Relaxed structures: Pnma Sb2Se3(100) on F-43m InP(100)

3 cells of Sb2Se3(100) on 8 of InP(100), with [010] along [001]; the film is strained by +1.2% and −1.7% in the plane and +0.6% along its normal. The learned potential PET-MAD placed the film on the substrate, for up to three pairs of terminations. DFT then relaxed up to 6 Å on each side of the interface, with the rest of the substrate held and the rest of the film rigid, and the same atoms of each slab alone.

The interface (64 In, 64 P, 48 Sb and 72 Se atoms), relaxed in r2SCAN+rVV10:
248
Lattice="8.3241 8.3241 0 -8.3241 8.3241 0 0 0 61.44" pbc="T T F"
P 0.004 6.188 6.588
P -4.158 10.35 6.588
P 4.166 10.35 6.588
P 0.004 14.512 6.588
In -1.606 6.25 8.41
In 1.602 6.253 8.42
In -5.768 10.411 8.41
In -2.56 10.415 8.42
In 2.556 10.412 8.41
In 5.764 10.415 8.42
In -1.606 14.574 8.41
In 1.603 14.577 8.42
P -2.086 4.17 9.821
P 2.081 4.167 9.818
P -6.248 8.332 9.821
P -2.081 8.329 9.818
P 2.076 8.332 9.821
P 6.243 8.329 9.818
P -2.086 12.494 9.821
P 2.081 12.491 9.818
In -0.003 0.025 11.317
In -0.002 4.137 11.312
In -4.165 4.187 11.317
In 4.159 4.187 11.317
In -4.164 8.3 11.312
In -0.003 8.349 11.317
In 4.16 8.3 11.312
In -0.002 12.461 11.312
P 0 2.081 12.781
P -4.162 6.243 12.781
P 0 6.243 12.781
P 4.162 6.243 12.781
P -4.162 10.405 12.781
P 0 10.405 12.781
P 4.162 10.405 12.781
P 0 14.567 12.781
In -2.081 2.081 14.253
In 2.081 2.081 14.253
In -6.243 6.243 14.253
In -2.081 6.243 14.253
In 2.081 6.243 14.253
In 6.243 6.243 14.253
In -2.081 10.405 14.253
In 2.081 10.405 14.253
P -2.081 4.162 15.724
P 2.081 4.162 15.724
P -6.243 8.324 15.724
P -2.081 8.324 15.724
P 2.081 8.324 15.724
P 6.243 8.324 15.724
P -2.081 12.486 15.724
P 2.081 12.486 15.724
In 0 0 17.196
In -4.162 4.162 17.196
In 0 4.162 17.196
In 4.162 4.162 17.196
In -4.162 8.324 17.196
In 0 8.324 17.196
In 4.162 8.324 17.196
In 0 12.486 17.196
P 0 2.081 18.667
P -4.162 6.243 18.667
P 0 6.243 18.667
P 4.162 6.243 18.667
P -4.162 10.405 18.667
P 0 10.405 18.667
P 4.162 10.405 18.667
P 0 14.567 18.667
In -2.081 2.081 20.139
In 2.081 2.081 20.139
In -6.243 6.243 20.139
In -2.081 6.243 20.139
In 2.081 6.243 20.139
In 6.243 6.243 20.139
In -2.081 10.405 20.139
In 2.081 10.405 20.139
P -2.081 4.162 21.61
P 2.081 4.162 21.61
P -6.243 8.324 21.61
P -2.081 8.324 21.61
P 2.081 8.324 21.61
P 6.243 8.324 21.61
P -2.081 12.486 21.61
P 2.081 12.486 21.61
In 0 0 23.082
In -4.162 4.162 23.082
In 0 4.162 23.082
In 4.162 4.162 23.082
In -4.162 8.324 23.082
In 0 8.324 23.082
In 4.162 8.324 23.082
In 0 12.486 23.082
P 0 2.081 24.553
P -4.162 6.243 24.553
P 0 6.243 24.553
P 4.162 6.243 24.553
P -4.162 10.405 24.553
P 0 10.405 24.553
P 4.162 10.405 24.553
P 0 14.567 24.553
In 2.052 2.095 26.032
In 6.217 6.236 26.006
In -6.221 6.287 26.007
In -2.059 10.375 26.033
In 2.089 10.434 25.984
In 6.239 10.38 26.03
In 2.057 6.2 26.068
In -2.058 6.274 26.062
P -2.066 12.482 27.428
P 2.005 12.503 27.445
P -2.033 4.137 27.539
P -6.209 8.35 27.483
P 6.339 8.301 27.5
P 2.131 8.369 27.465
P 2.034 4.129 27.612
P -2.062 8.321 27.608
In -4.21 4.469 28.769
In 0.089 8.946 28.849
In 4.246 8.043 28.873
In -0.041 13.093 28.95
In -4.19 8.998 29.009
In -4.068 11.994 28.968
In 0.083 15.977 28.965
In -0.033 3.584 29.064
P -4.777 6.563 30.141
P 3.781 5.902 30.208
P -0.568 10.963 30.266
P 0.585 1.437 30.387
Se 4.094 10.402 30.434
Se 1.188 7.789 31.214
Se -1.218 4.835 31.316
Se 5.21 6.142 31.974
Sb 1.195 10.406 31.965
Sb -4.226 5.28 32.103
Se -0.547 1.297 32.341
Sb -1.208 7.53 32.251
Se 2.266 3.84 32.384
Sb 5.021 9.59 32.822
Se 1.44 13.103 33.442
Sb -0.189 3.762 33.525
Se -4.082 7.5 33.54
Se -1.093 10.117 33.486
Sb 3.165 5.945 33.61
Se -3.062 3.23 34.437
Sb -4.489 10.492 34.492
Sb -1.194 13.123 34.497
Se -0.478 6.646 34.578
Sb -7.104 7.679 34.605
Se 2.328 9.37 34.897
Se 7.063 7.288 35.423
Se 1.481 1.871 35.592
Se 4.384 4.518 35.59
Sb 2.472 11.872 35.625
Sb -0.184 9.204 35.785
Sb -3.516 6.883 36.031
Se -3.221 9.418 36.638
Se -0.184 11.994 36.624
Se -6.071 6.672 36.764
Se -0.439 3.768 37.623
Se 2.336 6.543 37.623
Se 5.11 9.318 37.623
Sb -0.538 1.106 38.432
Sb 2.236 3.881 38.432
Sb 5.011 6.655 38.432
Se -3.936 4.499 38.613
Se -1.162 7.273 38.613
Se 1.613 10.048 38.613
Se -6.098 9.428 39.524
Se -3.324 12.202 39.524
Se -0.549 14.977 39.524
Sb -1.563 4.895 39.769
Sb 1.212 7.669 39.769
Sb 3.986 10.444 39.769
Sb -5.809 6.376 40.55
Sb -3.034 9.151 40.55
Sb -0.26 11.925 40.55
Se -1.297 1.867 40.801
Se 1.478 4.642 40.801
Se 4.253 7.416 40.801
Se -3.447 6.789 41.724
Se -0.672 9.564 41.724
Se 2.103 12.339 41.724
Sb 1.471 1.852 41.901
Sb 4.246 4.626 41.901
Sb 7.02 7.401 41.901
Se -6.948 7.516 42.693
Se -4.173 10.29 42.693
Se -1.398 13.065 42.693
Se -1.397 4.746 43.652
Se 1.378 7.521 43.652
Se 4.153 10.296 43.652
Sb -4.074 4.625 44.467
Sb -1.299 7.399 44.467
Sb 1.476 10.174 44.467
Se -0.671 1.237 44.642
Se 2.104 4.011 44.642
Se 4.878 6.786 44.642
Se -4.065 7.407 45.562
Se -1.29 10.181 45.562
Se 1.485 12.956 45.562
Sb -0.27 3.614 45.797
Sb 2.504 6.389 45.797
Sb 5.279 9.163 45.797
Sb -7.121 7.676 46.591
Sb -4.346 10.451 46.591
Sb -1.571 13.225 46.591
Se -3.321 3.873 46.841
Se -0.546 6.647 46.841
Se 2.228 9.422 46.841
Se 1.611 1.719 47.755
Se 4.386 4.493 47.755
Se 7.16 7.268 47.755
Sb -3.32 6.65 47.936
Sb -0.545 9.424 47.936
Sb 2.229 12.199 47.936
Se -5.992 6.542 48.738
Se -3.217 9.317 48.738
Se -0.443 12.092 48.738
Se -0.439 3.768 49.686
Se 2.336 6.543 49.686
Se 5.11 9.318 49.686
Sb -0.529 1.067 50.526
Sb 2.245 3.841 50.526
Sb 5.02 6.616 50.526
Se -3.96 4.517 50.753
Se -1.185 7.292 50.753
Se 1.589 10.066 50.753
Se -6.097 9.427 51.601
Se -3.322 12.202 51.601
Se -0.548 14.976 51.601
Sb -1.515 4.839 51.842
Sb 1.259 7.613 51.842
Sb 4.034 10.388 51.842
Sb -5.647 6.204 52.805
Sb -2.872 8.978 52.805
Sb -0.097 11.753 52.805
Se -1.321 1.88 52.851
Se 1.454 4.655 52.851
Se 4.228 7.429 52.851
Sb 1.541 1.784 53.982
Sb 4.315 4.559 53.982
Sb 7.09 7.333 53.982
Se -3.37 6.701 54.053
Se -0.595 9.475 54.053
Se 2.18 12.25 54.053
Se -6.946 7.504 54.851
Se -4.171 10.279 54.851
Se -1.397 13.054 54.851

The strained slab of Pnma Sb2Se3(100) alone (48 Sb and 72 Se atoms), relaxed in r2SCAN+rVV10:
120
Lattice="8.3241 8.3241 0 -8.3241 8.3241 0 0 0 38.4" pbc="T T F"
Se -1.42 4.748 7.585
Se 1.355 7.523 7.585
Se 4.13 10.298 7.585
Se -0.631 1.185 8.367
Se 2.144 3.96 8.367
Sb -4.029 4.581 8.438
Se 4.919 6.734 8.367
Sb -1.254 7.356 8.438
Sb 1.521 10.13 8.438
Sb -0.122 3.451 9.625
Sb 2.652 6.225 9.625
Se -4.106 7.434 9.554
Sb 5.427 9 9.625
Se -1.331 10.209 9.554
Se 1.444 12.983 9.554
Sb -7.092 7.645 10.555
Sb -4.317 10.42 10.555
Sb -1.543 13.195 10.555
Se -3.356 3.909 10.819
Se -0.582 6.684 10.819
Se 2.193 9.459 10.819
Se 1.567 1.761 11.637
Se 4.342 4.535 11.637
Se 7.117 7.31 11.637
Sb -3.332 6.653 11.896
Sb -0.557 9.427 11.896
Sb 2.217 12.202 11.896
Se -6.034 6.587 12.718
Se -3.259 9.362 12.718
Se -0.485 12.136 12.718
Se -0.45 3.782 13.621
Se 2.325 6.556 13.621
Se 5.099 9.331 13.621
Sb -0.549 1.119 14.43
Sb 2.225 3.894 14.43
Sb 5 6.669 14.43
Se -3.947 4.512 14.611
Se -1.173 7.287 14.611
Se 1.602 10.061 14.611
Se -6.109 9.441 15.521
Se -3.335 12.216 15.521
Se -0.56 14.99 15.521
Sb -1.574 4.908 15.767
Sb 1.2 7.683 15.767
Sb 3.975 10.457 15.767
Sb -5.82 6.389 16.548
Sb -3.045 9.164 16.548
Sb -0.271 11.938 16.548
Se -1.308 1.88 16.799
Se 1.467 4.655 16.799
Se 4.242 7.43 16.799
Se -3.458 6.803 17.721
Se -0.683 9.577 17.721
Se 2.091 12.352 17.721
Sb 1.46 1.865 17.898
Sb 4.235 4.64 17.898
Sb 7.009 7.414 17.898
Se -6.959 7.529 18.691
Se -4.184 10.303 18.691
Se -1.409 13.078 18.691
Se -1.408 4.759 19.65
Se 1.367 7.534 19.65
Se 4.142 10.309 19.65
Sb -4.085 4.638 20.465
Sb -1.31 7.413 20.465
Sb 1.465 10.187 20.465
Se -0.682 1.25 20.639
Se 2.093 4.024 20.639
Se 4.867 6.799 20.639
Se -4.076 7.42 21.56
Se -1.301 10.195 21.56
Se 1.474 12.969 21.56
Sb -0.281 3.627 21.795
Sb 2.493 6.402 21.795
Sb 5.268 9.177 21.795
Sb -7.132 7.689 22.589
Sb -4.357 10.464 22.589
Sb -1.582 13.239 22.589
Se -3.332 3.886 22.839
Se -0.557 6.66 22.839
Se 2.217 9.435 22.839
Se 1.6 1.732 23.753
Se 4.374 4.506 23.753
Se 7.149 7.281 23.753
Sb -3.331 6.663 23.934
Sb -0.556 9.438 23.934
Sb 2.218 12.212 23.934
Se -6.003 6.556 24.736
Se -3.228 9.33 24.736
Se -0.454 12.105 24.736
Se -0.45 3.782 25.684
Se 2.325 6.556 25.684
Se 5.099 9.331 25.684
Sb -0.54 1.08 26.524
Sb 2.234 3.854 26.524
Sb 5.009 6.629 26.524
Se -3.971 4.53 26.75
Se -1.196 7.305 26.75
Se 1.579 10.08 26.75
Se -6.108 9.44 27.599
Se -3.333 12.215 27.599
Se -0.559 14.989 27.599
Sb -1.526 4.852 27.84
Sb 1.248 7.626 27.84
Sb 4.023 10.401 27.84
Se -1.332 1.893 28.849
Se 1.443 4.668 28.849
Sb -5.658 6.217 28.803
Se 4.218 7.442 28.849
Sb -2.883 8.992 28.803
Sb -0.108 11.766 28.803
Sb 1.53 1.797 29.98
Sb 4.304 4.572 29.98
Sb 7.079 7.347 29.98
Se -3.381 6.714 30.051
Se -0.606 9.488 30.051
Se 2.169 12.263 30.051
Se -6.957 7.517 30.849
Se -4.182 10.292 30.849
Se -1.408 13.067 30.849

The interface (64 In, 64 P, 48 Sb and 72 Se atoms), relaxed in r2SCAN+rVV10:
248
Lattice="8.3241 8.3241 0 -8.3241 8.3241 0 0 0 60.48" pbc="T T F"
In -0.001 0.005 6.843
In -4.163 4.167 6.843
In 4.161 4.167 6.843
In -0.001 8.329 6.843
P 0.001 5.946 7.048
P -4.161 10.108 7.048
P 4.163 10.108 7.048
P 0.001 14.27 7.048
P 0.001 2.387 7.05
P -4.161 6.549 7.05
P 4.163 6.549 7.05
P 0.001 10.711 7.05
In -2.08 6.242 8.603
In 2.078 6.242 8.604
In -6.242 10.404 8.603
In -2.084 10.405 8.604
In 2.082 10.404 8.603
In 6.24 10.405 8.604
In -2.08 14.566 8.603
In 2.078 14.567 8.604
P -2.088 4.161 10.091
P 2.088 4.16 10.092
P -6.25 8.323 10.091
P -2.074 8.322 10.092
P 2.074 8.323 10.091
P 6.25 8.322 10.092
P -2.088 12.485 10.091
P 2.088 12.485 10.092
In 0 0 11.555
In -4.162 4.162 11.555
In 0 4.162 11.555
In 4.162 4.162 11.555
In -4.162 8.324 11.555
In 0 8.324 11.555
In 4.162 8.324 11.555
In 0 12.486 11.555
P 0 2.081 13.027
P -4.162 6.243 13.027
P 0 6.243 13.027
P 4.162 6.243 13.027
P -4.162 10.405 13.027
P 0 10.405 13.027
P 4.162 10.405 13.027
P 0 14.567 13.027
In -2.081 2.081 14.498
In 2.081 2.081 14.498
In -6.243 6.243 14.498
In -2.081 6.243 14.498
In 2.081 6.243 14.498
In 6.243 6.243 14.498
In -2.081 10.405 14.498
In 2.081 10.405 14.498
P -2.081 4.162 15.97
P 2.081 4.162 15.97
P -6.243 8.324 15.97
P -2.081 8.324 15.97
P 2.081 8.324 15.97
P 6.243 8.324 15.97
P -2.081 12.486 15.97
P 2.081 12.486 15.97
In 0 0 17.441
In -4.162 4.162 17.441
In 0 4.162 17.441
In 4.162 4.162 17.441
In -4.162 8.324 17.441
In 0 8.324 17.441
In 4.162 8.324 17.441
In 0 12.486 17.441
P 0 2.081 18.913
P -4.162 6.243 18.913
P 0 6.243 18.913
P 4.162 6.243 18.913
P -4.162 10.405 18.913
P 0 10.405 18.913
P 4.162 10.405 18.913
P 0 14.567 18.913
In -2.081 2.081 20.384
In 2.081 2.081 20.384
In -6.243 6.243 20.384
In -2.081 6.243 20.384
In 2.081 6.243 20.384
In 6.243 6.243 20.384
In -2.081 10.405 20.384
In 2.081 10.405 20.384
P -2.081 4.162 21.856
P 2.081 4.162 21.856
P -6.243 8.324 21.856
P -2.081 8.324 21.856
P 2.081 8.324 21.856
P 6.243 8.324 21.856
P -2.081 12.486 21.856
P 2.081 12.486 21.856
In 0 0 23.327
In -4.162 4.162 23.327
In 0 4.162 23.327
In 4.162 4.162 23.327
In -4.162 8.324 23.327
In 0 8.324 23.327
In 4.162 8.324 23.327
In 0 12.486 23.327
P 0.02 2.1 24.804
P -4.157 6.242 24.785
P -0.068 6.243 24.823
P 4.143 6.252 24.812
P -4.111 10.402 24.778
P 0.018 10.39 24.788
P 4.157 10.4 24.804
P -0.001 14.562 24.768
In -6.173 10.411 26.248
In 2.08 14.564 26.246
In -2.075 2.124 26.268
In 2.029 6.321 26.267
In -2.044 10.278 26.294
In 2.067 10.47 26.299
In -2.06 14.492 26.257
In -2.154 6.266 26.366
P -6.579 8.347 27.678
P -2.263 12.384 27.715
P 2.373 4.234 27.818
P 6.482 8.315 27.783
P 2.434 12.531 27.819
P -2.389 4.131 27.915
P 1.73 8.37 27.887
P -1.911 8.28 27.961
In -0.009 4.172 28.12
In 4.107 8.349 28.067
In 0.076 12.506 28.421
In -4.303 8.302 28.548
Se 0.057 15.999 30.337
Se -5.319 10.541 30.417
Se -2.667 13.382 30.602
Sb 0.281 2.043 31.13
Sb 3.018 4.897 31.165
Se -4.613 7.032 31.212
Sb 5.809 7.655 31.295
Se -1.862 9.842 31.296
Se 0.771 12.517 31.258
Se 0.197 4.837 32.247
Se 2.967 7.666 32.329
Se 5.83 10.479 32.313
Sb 1.275 14.961 32.422
Sb -4.161 9.326 32.528
Sb -1.457 12.076 32.648
Sb -0.05 7.931 33.272
Sb 2.807 10.665 33.325
Sb -2.787 5.115 33.351
Se 1.01 1.283 33.474
Se 3.684 4.157 33.593
Se 6.536 6.964 33.696
Se -2.425 7.549 34.444
Se 3.111 13.084 34.412
Se 0.405 10.272 34.459
Sb 0.962 4.159 34.643
Sb 3.765 6.852 34.665
Sb 6.555 9.675 34.683
Se 1.036 6.785 35.438
Se -1.725 4.086 35.51
Se 3.884 9.592 35.47
Se -4.462 9.583 36.385
Se -1.687 12.358 36.385
Se 1.088 15.133 36.385
Sb -4.561 6.921 37.194
Sb -1.786 9.695 37.194
Sb 0.988 12.47 37.194
Se 0.365 1.989 37.374
Se 3.14 4.764 37.374
Se 5.915 7.539 37.374
Se -1.797 6.918 38.285
Se 0.978 9.693 38.285
Se 3.753 12.468 38.285
Sb -5.586 10.71 38.53
Sb -2.811 13.484 38.53
Sb -0.036 16.259 38.53
Sb -1.508 3.867 39.312
Sb 1.267 6.641 39.312
Sb 4.042 9.416 39.312
Se -5.319 7.682 39.562
Se -2.544 10.456 39.562
Se 0.23 13.231 39.562
Se 0.855 4.28 40.485
Se 3.629 7.055 40.485
Se 6.404 9.829 40.485
Sb -2.552 7.667 40.662
Sb 0.223 10.441 40.662
Sb 2.998 13.216 40.662
Se -2.646 5.006 41.455
Se 0.128 7.781 41.455
Se 2.903 10.556 41.455
Se -5.419 10.561 42.413
Se -2.645 13.336 42.413
Se 0.13 16.11 42.413
Sb 0.228 2.115 43.228
Sb 3.003 4.89 43.228
Sb 5.777 7.665 43.228
Se -4.693 7.051 43.403
Se -1.919 9.826 43.403
Se 0.856 12.601 43.403
Se 0.237 4.897 44.323
Se 3.011 7.672 44.323
Se 5.786 10.447 44.323
Sb -4.293 9.429 44.559
Sb -1.518 12.203 44.559
Sb 1.256 14.978 44.559
Sb -2.819 5.167 45.353
Sb -0.045 7.941 45.353
Sb 2.73 10.716 45.353
Se 0.98 1.363 45.603
Se 3.755 4.138 45.603
Se 6.53 6.913 45.603
Se -2.412 7.533 46.517
Se 0.363 10.308 46.517
Se 3.138 13.083 46.517
Sb 0.981 4.14 46.698
Sb 3.756 6.915 46.698
Sb 6.531 9.69 46.698
Se -1.69 4.033 47.499
Se 1.084 6.808 47.499
Se 3.859 9.583 47.499
Se -4.462 9.583 48.447
Se -1.687 12.358 48.447
Se 1.088 15.133 48.447
Sb -4.552 6.881 49.288
Sb -1.777 9.656 49.288
Sb 0.998 12.431 49.288
Se 0.342 2.008 49.514
Se 3.116 4.782 49.514
Se 5.891 7.557 49.514
Se -1.795 6.918 50.363
Se 0.979 9.692 50.363
Se 3.754 12.467 50.363
Sb -5.538 10.653 50.603
Sb -2.763 13.428 50.603
Sb 0.011 16.203 50.603
Sb -1.345 3.695 51.567
Sb 1.43 6.469 51.567
Se -5.343 7.695 51.613
Sb 4.204 9.244 51.567
Se -2.569 10.469 51.613
Se 0.206 13.244 51.613
Sb -2.482 7.599 52.743
Sb 0.293 10.374 52.743
Sb 3.067 13.148 52.743
Se 0.932 4.191 52.815
Se 3.706 6.966 52.815
Se 6.481 9.741 52.815
Se -2.644 4.995 53.613
Se 0.13 7.77 53.613
Se 2.905 10.544 53.613
